Relaxed structures from a DFT study of interstitial H in amorphous In-Ga-Zn oxide (In:Ga:Zn = 3:2:1)

They can include metastable forms and reference structures, such as a clean host or a free molecule. Learned potentials proposed many of the starting structures, and made any amorphous part.

A periodic cell (Ga24HIn36O102Zn12, charge -1), relaxed in HSE06:
175
Lattice="13.0718 0 0 0 13.0718 0 0 0 13.0718" pbc="T T T"
O 6.096 2.221 0.01
In 2.174 12.681 0.244
O 8.979 1.524 0.291
O 3.568 2.684 0.313
O 2.292 10.588 0.323
O 11.017 3.895 0.373
O 9.494 6.626 0.371
O 4.409 12.987 0.375
In 12.615 2.65 0.464
Ga 11.114 5.724 0.489
Ga 5.944 8.918 0.456
Zn 9.715 8.532 0.59
O 7.814 9.208 0.655
Zn 9.192 3.401 0.763
O 6.559 6.086 0.885
O 11.692 0.924 1.248
Ga 4.783 1.576 1.163
Ga 2.344 3.735 1.235
Ga 1.137 9.425 1.171
O 3.068 5.507 1.287
Ga 5.514 11.804 1.341
O 7.275 12.274 1.429
O 1.075 7.661 1.713
O 12.722 10.557 1.678
O 1.942 0.17 2.236
O 0.579 3.228 2.202
O 11.611 5.988 2.233
O 5.659 8.843 2.278
O 8.619 3.95 2.543
O 9.849 8.981 2.55
O 4.376 11.249 2.593
In 7.2 5.439 2.746
O 5.096 1.173 2.911
O 3.005 3.392 2.985
In 7.677 9.036 3.039
O 2.044 9.787 2.984
O 10.327 12.234 3.04
Ga 11.444 0.6 3.053
Zn 8.34 12.618 3.085
Ga 4.029 9.356 3.188
In 11.279 10.33 3.219
In 1.182 11.659 3.353
In 12.627 4.634 3.481
In 3.439 5.596 3.47
O 8.333 6.967 3.473
O 11.035 2.333 3.647
O 3.374 7.635 3.629
In 1.466 1.87 3.663
O 5.489 4.888 3.714
In 10.528 7.143 3.683
Ga 9.265 2.819 3.808
In 1.212 7.885 3.835
O 8.178 1.336 3.907
O 7.691 10.979 3.902
O 13.012 0.45 4.043
O 1.31 5.739 4.054
O 12.186 8.481 4.076
In 4.257 12.491 4.194
In 4.554 2.741 4.27
O 12.65 11.102 4.621
O 3.112 1.28 4.841
O 11.234 5.426 4.805
O 4.458 10.054 4.842
O 0.291 3.227 5.068
O 7.287 8.768 5.177
O 2.395 11.747 5.158
O 3.548 4.536 5.44
Zn 8.091 7.098 5.644
O 9.463 3.06 5.675
Ga 7.873 10.498 5.662
In 11.52 2.361 5.843
O 5.874 2.88 5.831
In 7.594 1.671 5.875
O 9.957 7.479 5.881
O 1.384 8.634 5.944
Zn 12.644 9.53 5.869
Zn 2.816 9.908 5.888
Ga 12.741 12.54 5.934
In 1.537 4.732 5.982
In 5.553 5.089 6.043
Zn 5.505 8.97 5.997
O 11.071 0.296 6.113
O 4.961 12.833 6.142
O 7.582 5.37 6.169
O 9.6 10.396 6.25
O 5.076 7.121 6.301
O 7.865 12.677 6.338
Ga 11.413 6.342 6.441
In 2.854 0.12 6.674
O 0.837 0.694 6.729
O 0.131 5.935 6.813
O 11.968 8.228 7.214
O 6.685 10.444 7.242
O 12.715 11.124 7.167
Ga 6.263 12.248 7.262
In 9.802 12.198 7.264
In 8.854 4.316 7.388
O 3.911 9.248 7.499
In 10.024 8.829 7.685
O 7.967 2.448 7.767
O 10.588 5.374 7.816
In 0.775 7.647 7.831
O 11.906 2.489 7.898
O 1.934 3.989 7.911
Ga 4.221 7.295 7.897
O 3.102 1.543 8.193
In 0.854 2.195 8.228
O 4.886 5.265 8.159
In 3.908 3.423 8.425
O 8.169 8.087 8.406
O 2.551 6.807 8.454
O 3.01 12.006 8.482
O 10.418 10.691 8.814
O 6.494 0.045 8.85
Ga 3.714 10.369 8.936
Ga 12.245 11.11 8.922
O 9.333 0.177 8.979
Ga 6.907 1.822 9.103
O 8.068 4.956 9.334
In 6.772 9.292 9.292
In 10.856 1.427 9.468
O 5.635 3.06 9.489
O 5.264 7.663 9.457
O 12.267 12.857 9.544
In 11.636 4.978 9.642
O 0.046 6.632 9.655
Ga 2.977 0.356 9.759
In 6.165 5.713 9.826
Zn 9.019 6.851 9.839
O 10.494 8.12 9.795
O 5.308 10.694 9.843
O 10.3 3.335 9.923
In 1.805 5.405 9.853
Zn 7.99 12.29 9.946
O 13.027 9.85 9.97
O 1.315 1.275 10.09
O 2.791 9.356 10.126
O 0.294 3.84 10.151
O 2.982 3.603 10.492
Ga 8.713 3.774 10.646
Zn 9.894 9.816 10.574
O 4.465 0.932 10.711
O 7.87 2.102 10.69
H 10.326 5.762 10.691
O 8.067 10.434 10.665
Zn 3.783 7.967 10.906
In 12.216 8.074 11.044
O 7.498 6.947 11.11
Ga 13.056 0.33 11.173
O 2.776 12.143 11.234
Ga 1.466 2.902 11.332
In 1.508 10.356 11.374
In 4.998 12.101 11.422
In 4.773 2.876 11.485
O 5.388 4.873 11.549
O 11.469 1.283 11.611
O 2.704 6.394 11.555
O 7.111 12.74 11.687
O 0.17 11.905 12.202
O 8.348 4.323 12.331
O 10.833 9.325 12.283
Ga 7.485 1.338 12.352
O 12.33 6.364 12.371
O 0.728 8.665 12.391
O 1.01 1.454 12.533
O 4.802 7.938 12.567
Ga 7.897 6.079 12.655
O 1.159 4.107 12.847
In 8.006 11.153 12.829
O 10.003 11.866 12.782
O 5.705 10.673 12.91
Ga 10.465 0.53 13
In 4.578 5.96 13.037
Zn 11.757 10.894 13.029
In 1.228 6.559 13.056

A periodic cell (Ga24HIn36O102Zn12, charge +1), relaxed in r2SCAN:
175
Lattice="13.0718 0 0 0 13.0718 0 0 0 13.0718" pbc="T T T"
In 1.235 6.546 0.034
In 2.235 12.678 0.245
O 9.002 1.523 0.333
O 3.641 2.754 0.341
O 2.248 10.574 0.309
In 12.632 2.652 0.43
O 4.433 13.028 0.361
O 10.993 3.866 0.48
O 9.468 6.631 0.458
Ga 5.913 8.934 0.467
Ga 11.072 5.69 0.595
Zn 9.704 8.543 0.648
O 7.792 9.209 0.69
Zn 9.162 3.393 0.795
O 6.488 6.077 0.942
O 11.743 0.907 1.243
Ga 4.84 1.606 1.173
Ga 2.334 3.732 1.242
Ga 1.086 9.443 1.189
O 2.968 5.549 1.299
Ga 5.515 11.829 1.346
O 7.266 12.356 1.37
O 12.687 10.595 1.69
O 1.006 7.688 1.751
O 1.955 0.217 2.232
O 0.572 3.273 2.198
O 11.569 6.019 2.32
O 5.6 8.84 2.287
O 8.574 4.004 2.54
O 9.814 9.036 2.585
O 4.326 11.267 2.556
In 7.138 5.468 2.821
O 5.123 1.196 2.928
O 2.986 3.437 3.007
In 7.624 9.107 3.037
O 2.006 9.817 3
Zn 8.311 12.695 3.018
Ga 11.426 0.677 3.052
O 10.29 12.316 3.062
Ga 3.985 9.38 3.19
In 11.238 10.403 3.254
In 1.171 11.714 3.342
In 12.588 4.639 3.517
In 3.34 5.624 3.517
O 8.265 7.024 3.5
O 11.027 2.441 3.603
In 1.47 1.916 3.671
In 10.47 7.189 3.706
O 3.312 7.673 3.708
Ga 9.236 2.862 3.787
O 5.416 4.891 3.752
O 7.542 11.105 3.833
O 8.149 1.38 3.895
In 1.148 7.957 3.881
O 12.995 0.512 4.048
O 1.211 5.827 4.192
O 12.135 8.539 4.157
In 4.277 12.466 4.211
In 4.539 2.76 4.287
O 12.656 11.154 4.641
O 4.421 10.105 4.847
O 3.108 1.284 4.851
O 11.228 5.471 4.901
O 0.298 3.286 5.108
O 7.276 8.904 5.178
O 2.367 11.752 5.171
O 3.461 4.59 5.475
O 9.43 3.124 5.648
Zn 7.972 7.184 5.62
Ga 7.806 10.695 5.601
In 11.509 2.507 5.822
O 9.865 7.546 5.832
In 7.517 1.644 5.854
O 5.817 2.906 5.918
Zn 12.587 9.591 5.906
Zn 2.771 9.911 5.901
Ga 12.674 12.635 5.882
O 11.04 0.482 6.048
In 5.459 5.146 6.03
Zn 5.492 9.044 6.012
In 1.46 4.865 6.109
O 7.499 5.446 6.144
O 1.284 8.708 6.12
O 9.586 10.553 6.082
O 4.98 12.87 6.172
O 5.078 7.188 6.324
O 7.848 12.666 6.351
Ga 11.354 6.456 6.471
In 2.838 0.116 6.664
O 0.797 0.676 6.777
O 12.229 11.242 7.134
O 12.962 5.734 7.201
In 9.908 12.268 7.219
In 8.723 4.291 7.287
O 11.863 8.206 7.263
O 6.675 10.467 7.271
Ga 6.241 12.267 7.333
In 9.91 8.997 7.438
O 3.908 9.27 7.497
O 8.01 2.399 7.763
O 11.917 2.707 7.936
O 1.98 3.988 7.935
O 10.327 5.561 7.852
Ga 4.147 7.34 7.89
O 3.116 1.516 8.198
In 0.901 2.183 8.242
O 4.812 5.277 8.151
In 0.672 7.916 8.17
O 8.175 8.131 8.289
In 3.972 3.366 8.386
O 2.457 6.825 8.397
O 2.947 11.985 8.47
O 6.547 0.038 8.916
Ga 3.675 10.373 8.942
O 10.315 10.51 8.913
O 9.411 0.174 8.97
In 11.97 4.756 9.013
Ga 12.129 11.067 8.964
Ga 6.971 1.813 9.145
Zn 9.189 6.656 9.104
In 6.738 9.318 9.234
O 8.058 5.012 9.348
In 10.831 1.536 9.542
O 5.731 3.109 9.502
O 5.274 7.647 9.451
O 12.203 12.835 9.538
O 13.066 9.64 9.689
Ga 2.985 0.315 9.767
In 6.108 5.672 9.777
O 0.003 6.565 9.762
O 5.265 10.693 9.838
In 1.868 5.386 9.864
Zn 8.1 12.231 9.932
O 10.424 3.567 9.975
O 1.322 1.208 10.084
O 0.398 3.741 10.1
O 2.738 9.279 10.069
O 10.216 7.696 10.28
O 3.053 3.577 10.492
Zn 9.793 9.584 10.603
O 4.476 0.95 10.692
O 8.027 2.112 10.683
Ga 8.771 3.832 10.656
O 8.025 10.375 10.664
Zn 3.804 7.986 10.922
H 8.394 7.438 11.063
Ga 13.05 0.289 11.155
In 12.114 7.907 11.184
O 2.805 12.09 11.223
Ga 1.541 2.826 11.325
O 7.508 7.082 11.28
In 1.48 10.3 11.342
In 5.044 12.123 11.407
In 4.826 2.897 11.497
O 11.491 1.317 11.622
O 5.485 4.918 11.582
O 2.731 6.389 11.572
O 7.17 12.744 11.635
O 0.095 11.782 12.059
Ga 7.542 1.319 12.348
O 8.386 4.363 12.336
O 10.81 9.314 12.322
O 0.677 8.635 12.375
O 1.042 1.368 12.532
O 12.324 6.266 12.498
O 4.796 7.938 12.565
O 1.185 4.033 12.804
Ga 7.864 6.055 12.793
In 8.007 11.145 12.825
O 9.999 11.876 12.778
O 5.708 10.69 12.911
Ga 10.485 0.529 13.024
In 4.524 5.953 13.049
Zn 11.721 10.89 13.042
O 6.157 2.228 13.062

A periodic cell (Ga24HIn36O102Zn12, charge +1), relaxed in HSE06:
175
Lattice="13.0718 0 0 0 13.0718 0 0 0 13.0718" pbc="T T T"
In 1.256 6.596 0.045
In 2.24 12.69 0.243
O 8.998 1.525 0.294
O 3.647 2.754 0.348
O 2.218 10.6 0.301
O 4.431 13.025 0.372
In 12.646 2.643 0.463
O 11.012 3.857 0.491
O 9.488 6.611 0.458
Ga 5.922 8.947 0.476
Ga 11.093 5.676 0.609
Zn 9.694 8.529 0.656
O 7.794 9.226 0.691
Zn 9.174 3.385 0.792
O 6.511 6.032 0.939
O 11.723 0.915 1.236
Ga 4.847 1.606 1.166
Ga 2.344 3.741 1.239
Ga 1.076 9.472 1.196
O 2.98 5.553 1.291
Ga 5.518 11.827 1.347
O 7.269 12.334 1.382
O 12.671 10.593 1.671
O 1.016 7.719 1.75
O 1.946 0.214 2.227
O 0.57 3.282 2.219
O 11.575 6.018 2.332
O 5.613 8.857 2.292
O 8.559 3.978 2.545
O 9.822 9.027 2.599
O 4.359 11.281 2.588
In 7.143 5.455 2.824
O 5.111 1.22 2.925
Ga 11.433 0.668 3.049
O 2.979 3.455 3.007
In 7.633 9.095 3.048
O 2.011 9.836 2.997
Zn 8.326 12.67 3.032
O 10.311 12.301 3.068
Ga 3.994 9.387 3.2
In 11.258 10.399 3.234
In 1.195 11.725 3.36
In 12.61 4.668 3.528
In 3.341 5.635 3.524
O 8.273 7.009 3.494
O 11.014 2.415 3.612
In 1.465 1.925 3.672
In 10.486 7.2 3.712
O 3.304 7.677 3.676
Ga 9.233 2.848 3.794
O 5.413 4.922 3.755
O 7.578 11.072 3.847
O 8.155 1.367 3.91
In 1.16 7.971 3.878
O 13.003 0.52 4.043
O 12.15 8.551 4.144
O 1.218 5.845 4.205
In 4.268 12.509 4.203
In 4.526 2.78 4.274
O 12.67 11.165 4.622
O 3.103 1.302 4.843
O 11.247 5.504 4.894
O 4.415 10.081 4.859
O 0.285 3.295 5.104
O 7.264 8.881 5.181
O 2.394 11.769 5.169
O 3.45 4.601 5.469
O 9.445 3.142 5.649
Zn 7.996 7.167 5.606
Ga 7.793 10.663 5.615
In 7.493 1.642 5.842
In 11.505 2.505 5.813
O 9.875 7.556 5.835
O 5.829 2.92 5.859
Zn 12.599 9.592 5.896
Zn 2.779 9.915 5.917
Ga 12.678 12.634 5.875
In 5.441 5.145 6.042
Zn 5.479 9.008 6.009
O 11.053 0.486 6.051
In 1.452 4.857 6.111
O 1.287 8.713 6.121
O 9.56 10.553 6.123
O 7.472 5.458 6.183
O 4.981 12.88 6.156
O 5.027 7.17 6.342
O 7.84 12.678 6.342
Ga 11.354 6.454 6.479
In 2.854 0.126 6.666
O 0.815 0.659 6.768
O 12.215 11.241 7.109
O 12.949 5.704 7.202
In 9.896 12.284 7.192
In 8.71 4.29 7.279
O 11.869 8.194 7.258
O 6.663 10.474 7.263
Ga 6.241 12.273 7.317
In 9.93 9.001 7.448
O 3.899 9.269 7.527
O 7.969 2.414 7.737
O 10.315 5.549 7.847
O 11.935 2.687 7.925
O 1.955 3.975 7.93
Ga 4.128 7.345 7.917
O 3.116 1.524 8.198
In 0.904 2.163 8.223
O 4.798 5.267 8.165
In 0.66 7.942 8.193
O 8.201 8.163 8.315
In 3.925 3.386 8.439
O 2.437 6.845 8.447
O 2.976 11.998 8.473
O 6.548 0.051 8.893
O 10.354 10.483 8.928
Ga 12.147 11.069 8.94
O 9.427 0.159 8.951
In 11.97 4.736 8.986
Ga 3.689 10.385 8.96
Ga 6.944 1.826 9.127
Zn 9.183 6.652 9.102
In 6.745 9.329 9.235
O 8.043 5.006 9.347
In 10.843 1.516 9.52
O 5.699 3.103 9.507
O 5.29 7.641 9.456
O 12.226 12.843 9.499
O 0.054 9.653 9.627
Ga 2.983 0.323 9.77
In 6.098 5.659 9.778
O 13.043 6.573 9.757
O 5.287 10.707 9.84
O 10.415 3.54 9.932
In 1.828 5.41 9.898
Zn 8.089 12.243 9.925
O 1.317 1.226 10.078
O 0.389 3.776 10.114
O 2.788 9.314 10.126
O 10.209 7.663 10.31
O 3.031 3.587 10.507
Ga 8.775 3.82 10.635
Zn 9.792 9.564 10.597
O 4.47 0.949 10.702
O 8.007 2.114 10.656
O 8.031 10.382 10.659
Zn 3.824 7.98 10.941
Ga 13.043 0.28 11.137
H 8.406 7.416 11.072
In 12.094 7.87 11.211
O 2.799 12.105 11.229
Ga 1.514 2.825 11.32
O 7.525 7.059 11.294
In 1.472 10.302 11.338
In 5.036 12.126 11.411
In 4.806 2.897 11.501
O 11.474 1.285 11.591
O 5.451 4.918 11.572
O 2.717 6.399 11.587
O 7.161 12.744 11.636
O 0.061 11.754 11.996
Ga 7.536 1.329 12.32
O 8.409 4.349 12.318
O 10.803 9.293 12.322
O 0.658 8.645 12.361
O 1.019 1.344 12.521
O 12.359 6.26 12.533
O 4.816 7.926 12.591
O 1.181 3.99 12.819
Ga 7.889 6.032 12.794
In 8.003 11.155 12.823
O 9.988 11.875 12.79
O 5.7 10.694 12.913
Ga 10.48 0.529 13.006
O 6.148 2.22 13.042
Zn 11.709 10.878 13.016
In 4.548 5.951 13.066

A periodic cell (Ga24HIn36O102Zn12, charge +1), relaxed in r2SCAN:
175
Lattice="13.0718 0 0 0 13.0718 0 0 0 13.0718" pbc="T T T"
O 6.15 2.202 -0.001
In 1.248 6.509 0.022
In 2.211 12.676 0.235
O 9.013 1.525 0.325
O 3.615 2.698 0.322
O 2.266 10.575 0.32
In 12.629 2.649 0.408
O 9.499 6.654 0.359
O 4.423 12.993 0.361
O 11.011 3.886 0.467
Ga 11.093 5.712 0.533
Ga 5.923 8.896 0.467
Zn 9.722 8.553 0.602
O 7.806 9.195 0.689
Zn 9.168 3.412 0.76
O 6.547 6.178 0.849
O 11.748 0.913 1.247
Ga 4.828 1.573 1.166
Ga 2.348 3.717 1.228
Ga 1.109 9.423 1.177
O 3.007 5.53 1.28
Ga 5.517 11.803 1.341
O 7.263 12.361 1.349
O 1.019 7.663 1.735
O 12.68 10.546 1.668
O 1.951 0.208 2.229
O 0.583 3.249 2.177
O 11.614 6.044 2.26
O 5.615 8.815 2.289
O 8.602 4.018 2.515
O 9.853 9.027 2.554
O 4.333 11.243 2.559
In 7.163 5.49 2.711
O 5.123 1.168 2.922
O 3.001 3.417 2.991
In 7.649 9.101 3.014
O 2.006 9.791 3.008
Zn 8.302 12.722 2.993
Ga 11.433 0.688 3.053
O 10.284 12.334 3.056
Ga 4.002 9.36 3.196
In 11.23 10.425 3.231
In 1.192 11.698 3.33
In 12.578 4.607 3.468
In 3.384 5.614 3.478
O 8.303 7.019 3.462
O 11.036 2.45 3.61
In 1.476 1.903 3.658
O 5.46 4.902 3.694
In 10.507 7.184 3.658
O 3.318 7.66 3.716
Ga 9.245 2.893 3.787
In 1.151 7.91 3.849
O 7.537 11.108 3.791
O 8.159 1.402 3.88
O 12.992 0.526 4.063
O 1.235 5.779 4.113
O 12.153 8.532 4.228
In 4.288 12.459 4.202
In 4.555 2.747 4.269
O 12.648 11.183 4.594
O 3.114 1.276 4.843
O 11.173 5.411 4.816
O 4.454 10.082 4.849
O 0.289 3.274 5.094
O 7.361 8.896 5.169
O 2.373 11.729 5.169
O 3.517 4.585 5.44
Zn 8.024 7.141 5.543
Ga 7.814 10.724 5.557
O 9.431 3.11 5.659
In 11.504 2.49 5.837
O 9.949 7.531 5.827
In 7.552 1.675 5.85
O 5.831 2.906 5.895
Zn 12.652 9.658 5.862
Zn 2.803 9.899 5.904
Ga 12.694 12.63 5.89
In 1.505 4.809 6.029
In 5.523 5.139 5.995
Zn 5.558 9.048 6.017
O 9.613 10.583 6.013
O 11.058 0.452 6.111
O 7.566 5.417 6.091
O 1.269 8.692 6.107
O 4.979 12.858 6.16
O 5.15 7.185 6.296
O 7.846 12.676 6.325
Ga 11.308 6.32 6.43
In 2.845 0.113 6.658
O 0.809 0.68 6.776
O 13.061 5.905 6.978
O 12.406 11.165 7.12
O 6.702 10.46 7.237
In 9.844 12.279 7.235
In 8.745 4.316 7.338
Ga 6.24 12.252 7.315
In 9.763 9.006 7.364
O 3.909 9.244 7.477
O 11.745 8.135 7.648
O 8.014 2.402 7.767
O 10.435 5.442 7.828
O 11.929 2.713 7.95
O 1.983 3.992 7.897
Ga 4.228 7.308 7.868
In 0.773 7.699 7.96
O 4.907 5.264 8.133
O 3.124 1.522 8.19
In 0.913 2.187 8.245
O 8.149 8.128 8.336
In 3.999 3.375 8.353
O 2.559 6.751 8.383
O 2.982 11.977 8.455
H 11.389 7.93 8.601
O 10.284 10.575 8.785
O 6.55 0.013 8.9
Ga 3.678 10.347 8.926
Ga 12.126 11.066 8.939
O 9.38 0.199 8.986
Ga 6.976 1.789 9.137
In 11.927 4.731 9.12
O 8.1 4.971 9.332
In 6.732 9.278 9.318
In 10.838 1.518 9.546
O 5.723 3.066 9.492
O 5.245 7.655 9.454
O 12.188 12.831 9.529
Zn 8.928 6.826 9.633
O 0.069 6.519 9.681
Ga 2.998 0.305 9.751
In 6.142 5.69 9.828
O 5.265 10.671 9.841
In 1.909 5.35 9.861
O 10.536 7.82 9.875
O 12.989 9.741 9.862
Zn 8.087 12.221 9.935
O 2.709 9.279 10.044
O 1.328 1.183 10.076
O 10.437 3.522 10.059
O 0.411 3.715 10.094
O 3.053 3.546 10.468
Zn 9.853 9.593 10.516
O 4.485 0.916 10.687
O 8.003 2.085 10.696
Ga 8.752 3.795 10.661
O 8.079 10.363 10.665
Zn 3.769 7.982 10.901
O 7.52 6.979 11.043
Ga 13.052 0.282 11.145
In 12.237 7.965 11.134
O 2.803 12.085 11.215
Ga 1.556 2.813 11.327
In 1.488 10.324 11.343
In 5.033 12.094 11.417
In 4.826 2.855 11.482
O 11.497 1.296 11.63
O 5.433 4.86 11.573
O 2.736 6.375 11.557
O 7.163 12.719 11.635
O 0.132 11.829 12.131
O 10.819 9.286 12.244
O 8.38 4.384 12.324
Ga 7.537 1.29 12.365
O 12.338 6.276 12.41
O 0.753 8.619 12.383
O 1.047 1.386 12.526
O 4.775 7.952 12.546
Ga 7.894 6.141 12.624
O 1.195 4.052 12.797
In 8.014 11.127 12.816
O 10.011 11.854 12.799
O 5.724 10.661 12.912
Ga 10.491 0.513 13.034
In 4.552 5.961 13.023
Zn 11.732 10.863 13.009

A periodic cell (Ga24HIn36O102Zn12, charge +1), relaxed in HSE06:
175
Lattice="13.0718 0 0 0 13.0718 0 0 0 13.0718" pbc="T T T"
In 1.248 6.54 0.021
In 2.188 12.675 0.236
O 9.003 1.532 0.292
O 3.605 2.698 0.319
O 9.512 6.644 0.345
O 2.257 10.585 0.323
In 12.633 2.65 0.433
O 4.406 12.99 0.374
O 11.027 3.892 0.455
Ga 11.114 5.717 0.514
Ga 5.926 8.919 0.471
Zn 9.711 8.547 0.59
O 7.805 9.216 0.685
Zn 9.185 3.41 0.761
O 6.563 6.127 0.861
O 11.722 0.93 1.246
Ga 4.815 1.575 1.157
Ga 2.355 3.73 1.225
Ga 1.106 9.433 1.178
O 3.032 5.529 1.277
Ga 5.512 11.808 1.345
O 7.261 12.339 1.366
O 1.036 7.673 1.728
O 12.675 10.537 1.658
O 1.929 0.189 2.23
O 0.579 3.247 2.19
O 11.634 6.046 2.239
O 5.629 8.832 2.289
O 8.598 3.993 2.527
O 9.862 9.016 2.555
O 4.363 11.254 2.594
In 7.176 5.471 2.725
O 5.099 1.187 2.915
O 2.993 3.421 2.988
In 7.66 9.088 3.018
O 2.011 9.795 3.007
Zn 8.318 12.694 3.01
Ga 11.441 0.667 3.052
O 10.306 12.308 3.056
Ga 4.01 9.362 3.203
In 11.25 10.409 3.213
In 1.205 11.689 3.353
In 12.595 4.625 3.459
In 3.399 5.617 3.472
O 8.323 7.005 3.454
In 1.466 1.893 3.647
O 11.026 2.408 3.632
In 10.529 7.189 3.632
O 5.466 4.928 3.699
O 3.32 7.653 3.68
Ga 9.249 2.872 3.797
In 1.17 7.901 3.834
O 7.585 11.069 3.808
O 8.167 1.384 3.893
O 12.995 0.517 4.068
O 1.25 5.77 4.096
O 12.169 8.528 4.203
In 4.267 12.501 4.194
In 4.54 2.759 4.261
O 12.65 11.18 4.589
O 3.1 1.288 4.836
O 11.159 5.419 4.763
O 4.448 10.053 4.857
O 0.266 3.267 5.079
O 7.354 8.865 5.168
O 2.39 11.74 5.174
O 3.52 4.579 5.428
Zn 8.067 7.126 5.531
Ga 7.811 10.681 5.574
O 9.442 3.102 5.668
In 7.544 1.679 5.842
In 11.502 2.455 5.839
O 5.851 2.918 5.835
O 9.979 7.532 5.847
Zn 12.682 9.649 5.846
Zn 2.816 9.898 5.916
Ga 12.706 12.61 5.909
In 1.51 4.759 5.994
In 5.519 5.133 6.006
Zn 5.551 9.009 6.005
O 11.074 0.424 6.15
O 7.554 5.428 6.124
O 1.291 8.666 6.073
O 9.592 10.567 6.068
O 4.968 12.867 6.142
O 5.106 7.164 6.311
O 7.838 12.687 6.32
Ga 11.304 6.279 6.393
In 2.853 0.126 6.663
O 0.823 0.679 6.772
O 0.002 5.907 6.877
O 12.489 11.141 7.127
O 6.682 10.469 7.22
In 9.809 12.282 7.238
In 8.738 4.311 7.339
Ga 6.234 12.261 7.291
In 9.799 8.993 7.401
O 3.896 9.243 7.507
O 11.787 8.149 7.655
O 7.969 2.42 7.751
O 10.469 5.38 7.787
O 1.951 3.988 7.884
Ga 4.224 7.311 7.896
In 0.785 7.613 7.873
O 11.942 2.688 7.951
O 4.906 5.257 8.146
O 3.12 1.538 8.192
In 0.915 2.174 8.243
In 3.949 3.407 8.402
O 2.562 6.756 8.436
O 8.157 8.171 8.361
O 3.001 11.996 8.46
H 11.453 7.934 8.591
O 10.312 10.592 8.775
O 6.541 0.026 8.872
Ga 3.677 10.361 8.943
Ga 12.146 11.076 8.933
O 9.38 0.201 8.985
Ga 6.939 1.802 9.122
In 11.909 4.699 9.133
O 8.101 4.981 9.331
In 6.726 9.31 9.309
In 10.848 1.498 9.536
O 5.684 3.063 9.497
O 5.263 7.661 9.461
O 12.206 12.842 9.521
O 0.038 6.502 9.631
Zn 8.904 6.864 9.671
Ga 2.995 0.317 9.756
In 6.14 5.69 9.836
O 5.27 10.691 9.847
In 1.871 5.373 9.9
O 10.532 7.835 9.874
O 12.964 9.791 9.934
Zn 8.058 12.248 9.939
O 10.419 3.493 10.036
O 1.327 1.203 10.082
O 0.403 3.737 10.111
O 2.735 9.319 10.095
O 3.03 3.568 10.48
Zn 9.863 9.624 10.512
Ga 8.742 3.787 10.645
O 4.477 0.92 10.699
O 7.965 2.095 10.676
O 8.078 10.382 10.659
Zn 3.778 7.989 10.919
Ga 13.051 0.291 11.146
O 7.507 6.949 11.067
In 12.236 7.986 11.118
O 2.793 12.103 11.225
Ga 1.537 2.827 11.338
In 1.479 10.337 11.359
In 5.012 12.101 11.429
In 4.807 2.861 11.485
O 11.484 1.282 11.614
O 5.4 4.866 11.566
O 2.718 6.391 11.57
O 7.143 12.728 11.647
O 10.816 9.29 12.242
O 0.141 11.857 12.151
Ga 7.522 1.31 12.346
O 8.394 4.367 12.313
O 12.352 6.298 12.394
O 0.742 8.63 12.385
O 1.029 1.401 12.527
Ga 7.903 6.113 12.637
O 4.799 7.942 12.562
O 1.186 4.055 12.816
In 8.007 11.146 12.817
O 10.001 11.862 12.804
O 5.712 10.673 12.915
Ga 10.482 0.52 13.022
In 4.573 5.964 13.038
Zn 11.73 10.868 12.995
O 6.129 2.199 13.058
